Relaxed surfaces of NiGaGe (R-3m)

Miller indices refer to the conventional cell with roughly a = 4.0 Å, c = 19.5 Å. A slab's termination, or an adsorbate's site, needn't be the most stable one. Unless it was free, the lattice is the bulk crystal's, which may come from another functional.

A (0001) slab (4 Ga, 4 Ge and 4 Ni atoms), relaxed in RPBE:
12
Lattice="4.083 0 0 -2.0415 3.536 0 0 0 25.5221" pbc="T T F"
Ge 0 0 7.054
Ni 2.041 1.179 7.735
Ga 0 2.357 8.603
Ga 2.041 1.179 10.207
Ni 0 2.357 11.178
Ge 0 0 11.86
Ge 0 2.357 13.662
Ni 0 0 14.344
Ga 2.041 1.179 15.316
Ga 0 0 16.919
Ni 2.041 1.179 17.787
Ge 0 2.357 18.469

A (0001) slab with CO added as an adsorbate (1 C, 12 Ga, 12 Ge, 12 Ni and 1 O atoms), relaxed in RPBE with the first 24 atoms held:
38
Lattice="0 7.0719 0 -6.1244 3.536 0 0 0 25.5221" pbc="T T F"
Ge 0 0 5.804
Ge -2.041 3.536 5.804
Ge -4.083 7.072 5.804
Ni -2.041 1.179 6.485
Ni -4.083 4.715 6.485
Ni 0 4.715 6.485
Ga -4.083 2.357 7.353
Ga 0 2.357 7.353
Ga -2.041 5.893 7.353
Ga -2.041 1.179 8.957
Ga -4.083 4.715 8.957
Ga 0 4.715 8.957
Ni -4.083 2.357 9.928
Ni 0 2.357 9.928
Ni -2.041 5.893 9.928
Ge 0 0 10.61
Ge -2.041 3.536 10.61
Ge -4.083 7.072 10.61
Ge -4.083 2.357 12.412
Ge 0 2.357 12.412
Ge -2.041 5.893 12.412
Ni 0 0 13.094
Ni -2.041 3.536 13.094
Ni -4.083 7.072 13.094
Ga -2.041 1.179 14.049
Ga -4.083 4.715 14.022
Ga 0 4.714 14.022
Ga -2.041 3.462 15.608
Ga -4.019 7.108 15.608
Ga -0.064 7.108 15.608
Ni -4.082 4.713 16.511
Ni 0.001 4.713 16.512
Ni -2.041 1.178 16.859
Ge -2.041 5.761 17.155
Ge -6.009 5.958 17.156
Ge -4.198 9.494 17.157
C -2.043 1.185 18.635
O -2.045 1.188 19.797
